Relaxed point defects in HfZrSe2O2 (P21)

Each is one defect in a periodic cell, named by the atoms that it adds and removes. Nearby atoms may have rearranged, and its site needn't be the most stable one. Unless it was free, the lattice is the bulk crystal's, which may come from another functional.

N in place of one O atom (Hf8NO15Se16Zr8, atomic moments summing to 0.7 μB), loosely relaxed in r2SCAN:
48
Lattice="-5.8186 5.8256 5.8238 5.8186 5.8256 -5.8238 -5.8325 5.8256 -5.8275" pbc="T T T"
O -2.019 9.599 -9.37
Se -0.943 12.577 -9.294
Se 0.923 9.653 -8.232
Zr -2.461 8.295 -7.751
Zr -2.471 14.094 -7.756
Zr 3.363 8.265 -7.748
O -0.86 7.844 -6.43
Se -1.975 10.725 -6.396
Se 1.98 7.802 -5.315
Se -3.81 7.853 -5.272
O -4.998 10.765 -5.301
Se -3.85 13.636 -5.327
Hf -0.42 9.192 -4.884
Hf -6.264 15.02 -4.854
Hf -6.281 9.191 -4.835
Zr -3.35 5.365 -3.928
Zr 2.462 5.36 -3.937
Zr -3.391 11.199 -3.941
O -2.012 3.757 -3.537
Se -0.928 6.736 -3.464
O -7.858 9.611 -3.541
N -1.974 9.644 -3.493
Se -6.753 12.575 -3.472
Se -0.923 12.539 -3.447
Se 0.92 3.825 -2.414
Se -4.918 9.659 -2.403
Se 0.92 9.671 -2.399
O -3.822 6.673 -2.334
O 2.013 6.683 -2.334
O -3.809 12.52 -2.317
Zr -2.457 8.264 -1.908
Hf -5.383 6.278 -1.031
Hf 0.442 6.267 -1.025
Hf -5.378 12.094 -1.024
O -0.832 2.043 -0.579
O -6.681 7.859 -0.58
O -0.833 7.859 -0.574
Se -7.804 10.711 -0.555
Se -1.983 4.897 -0.549
Se -1.961 10.729 -0.549
O -4.955 4.969 0.536
Se -3.849 7.814 0.513
O -10.782 10.794 0.549
O -4.967 10.771 0.539
Hf -6.261 9.185 0.975
Zr -3.367 5.375 1.892
O -3.793 6.698 3.517
Hf -5.364 6.282 4.814

N in place of one O atom (Hf18NO35Se36Zr18, charge -1), relaxed in r2SCAN:
108
Lattice="11.6511 5.8256 0.0037 0.0069 11.6512 5.8256 5.8394 0 11.6531" pbc="T T T"
Se 1.961 1.97 0.512
Hf 5.346 3.366 1.033
Zr 8.285 5.377 1.902
N 3.803 3.793 2.318
Se 4.927 6.775 2.403
Se 10.729 6.755 2.39
Se 0.89 3.849 3.439
Se 6.77 3.851 3.446
Se 6.751 9.674 3.437
O 2.006 0.866 3.492
O 2.029 6.695 3.54
O 7.853 6.702 3.521
Zr 3.371 2.512 3.871
Zr 3.366 8.276 3.921
Zr 9.2 8.287 3.92
Hf 6.283 6.282 4.831
Hf 12.114 6.283 4.819
Hf 6.27 12.108 4.832
Hf 12.113 12.097 4.825
O 4.997 2.046 5.264
Se 3.866 4.913 5.312
Se 9.687 4.896 5.291
O 4.98 7.866 5.274
O 10.796 7.854 5.271
Se 3.852 10.714 5.29
Se 9.68 10.722 5.296
O 10.806 13.686 5.263
O 12.514 4.949 6.388
O 6.695 4.953 6.392
Se 1.98 7.811 6.366
Se 7.812 7.814 6.361
Se 13.625 7.811 6.363
O 0.857 10.769 6.384
O 6.689 10.77 6.383
O 12.515 10.773 6.395
Se 7.811 13.629 6.356
Hf 5.386 3.364 6.82
Hf 5.384 9.193 6.831
Hf 11.212 9.186 6.827
Hf 11.211 15.013 6.825
Zr 8.302 5.375 7.733
Zr 14.117 5.378 7.732
Zr 2.47 11.204 7.733
Zr 8.294 11.202 7.729
Zr 14.127 11.197 7.734
O 3.812 3.778 8.137
O 9.641 3.779 8.126
O 3.81 9.602 8.137
O 9.638 9.608 8.137
O 9.641 15.434 8.13
Se 4.912 0.928 8.217
Se 4.917 6.754 8.224
Se 10.744 6.759 8.222
Se 4.923 12.555 8.222
Se 10.742 12.579 8.218
Se 6.757 3.839 9.253
O 7.848 6.696 9.339
Se 6.759 9.667 9.263
Se 12.58 9.666 9.264
O 7.857 12.524 9.342
O 13.678 12.521 9.347
Se 12.58 15.49 9.264
O 13.677 6.693 9.351
Zr 9.206 2.453 9.745
Zr 3.377 8.282 9.746
Zr 9.198 8.281 9.75
Zr 15.025 8.281 9.748
Zr 9.204 14.113 9.741
Hf 6.276 12.114 10.647
Hf 6.29 6.267 10.663
Hf 12.106 6.272 10.664
Hf 12.11 12.102 10.655
Se 9.692 4.895 11.086
O 4.98 7.858 11.094
O 10.806 7.863 11.099
O 16.628 7.859 11.09
Se 3.857 10.721 11.116
Se 9.686 10.722 11.115
Se 15.508 10.721 11.118
O 10.811 13.686 11.093
O 6.687 4.927 12.197
O 12.518 4.968 12.225
Se 7.811 7.816 12.175
Se 13.639 7.819 12.185
O 6.688 10.783 12.213
O 12.518 10.778 12.217
Se 7.822 13.636 12.182
Se 13.641 13.637 12.185
Hf 5.393 9.191 12.647
Hf 11.213 9.192 12.659
Hf 17.044 9.193 12.654
Hf 11.22 15.017 12.652
Zr 8.351 5.331 13.562
Zr 8.3 11.2 13.551
Zr 14.128 11.203 13.56
O 9.641 9.612 13.961
O 15.462 9.611 13.959
Se 10.748 12.578 14.041
Se 16.575 12.582 14.045
O 15.469 15.434 13.96
Se 6.762 9.667 15.082
Se 12.59 15.493 15.09
O 7.857 12.515 15.161
O 13.684 12.523 15.169
Zr 15.036 14.106 15.573
Hf 6.286 12.096 16.473
O 10.795 13.669 16.915
Se 15.518 16.543 16.942

N in place of one O atom (Hf18NO35Se36Zr18, charge +1), loosely relaxed in r2SCAN:
108
Lattice="11.6511 5.8256 0.0037 0.0069 11.6512 5.8256 5.8394 0 11.6531" pbc="T T T"
Se 2.305 2.312 0.849
Hf 5.408 3.34 0.923
Zr 8.278 5.388 1.9
N 3.454 3.431 1.971
Se 4.875 6.692 2.39
Se 10.747 6.774 2.409
Se 6.686 3.835 3.402
Se 6.736 9.652 3.434
Se 0.88 3.87 3.483
O 2.002 6.713 3.541
O 7.838 6.689 3.513
O 2.011 0.831 3.555
Zr 3.37 8.273 3.933
Zr 9.19 8.284 3.936
Zr 3.357 2.376 3.959
Hf 6.272 6.267 4.82
Hf 12.073 6.272 4.843
Hf 6.295 12.067 4.826
Hf 12.086 12.123 4.857
Se 3.851 4.86 5.237
O 4.997 2.012 5.29
Se 9.663 4.891 5.282
O 4.972 7.848 5.265
O 10.785 7.862 5.285
Se 3.867 10.726 5.313
Se 9.67 10.734 5.308
O 10.8 13.723 5.287
O 6.683 4.943 6.378
O 12.51 4.941 6.385
Se 1.982 7.838 6.372
Se 7.805 7.805 6.358
Se 13.623 7.804 6.374
O 6.701 10.757 6.396
O 12.513 10.788 6.407
O 0.906 10.925 6.391
Se 7.819 13.626 6.358
Hf 5.401 3.36 6.822
Hf 5.399 9.178 6.83
Hf 11.208 9.197 6.836
Hf 11.223 15.061 6.843
Zr 8.296 5.389 7.726
Zr 14.121 5.374 7.731
Zr 8.3 11.199 7.742
Zr 14.12 11.194 7.732
Zr 2.543 11.184 7.778
O 3.819 3.773 8.126
O 9.654 3.802 8.113
O 9.645 9.617 8.149
O 9.627 15.443 8.127
Se 4.924 0.927 8.221
Se 4.912 6.74 8.206
Se 10.755 6.766 8.213
O 3.833 9.583 8.153
Se 4.96 12.529 8.249
Se 10.745 12.597 8.213
Se 12.587 15.494 9.248
Se 6.778 3.857 9.271
O 7.859 6.709 9.332
O 13.717 6.709 9.345
Se 6.767 9.657 9.278
Se 12.601 9.656 9.268
O 13.681 12.507 9.345
O 7.869 12.522 9.361
Zr 9.247 2.53 9.734
Zr 9.213 8.287 9.75
Zr 9.202 14.107 9.743
Zr 3.374 8.261 9.752
Zr 15.071 8.295 9.762
Hf 6.281 6.292 10.625
Hf 12.137 6.302 10.643
Hf 6.311 12.084 10.678
Hf 12.107 12.096 10.651
Se 9.72 4.937 11.075
O 4.973 7.853 11.094
O 10.824 7.872 11.099
Se 3.866 10.716 11.123
Se 9.678 10.725 11.138
Se 15.517 10.699 11.127
O 10.807 13.685 11.082
O 5.168 2.033 11.151
O 6.659 4.99 12.208
O 12.537 4.966 12.196
Se 7.81 7.82 12.179
Se 13.678 7.821 12.186
O 12.509 10.772 12.218
Se 7.83 13.632 12.216
Se 13.638 13.632 12.184
O 6.706 10.772 12.252
Hf 11.222 15.012 12.634
Hf 5.391 9.185 12.656
Hf 11.218 9.186 12.658
Hf 17.04 9.234 12.73
Zr 8.225 5.409 13.545
Zr 8.316 11.21 13.602
Zr 14.108 11.201 13.558
O 9.639 9.597 13.969
O 15.449 9.624 13.984
O 15.476 15.439 13.971
Se 10.732 12.585 14.05
Se 16.569 12.583 14.057
Se 6.767 9.663 15.093
Se 12.591 15.5 15.085
O 13.681 12.518 15.164
O 7.864 12.571 15.341
Zr 15.031 14.108 15.576
Hf 6.22 12.023 16.407
O 10.856 13.672 16.882
Se 15.515 16.552 16.942
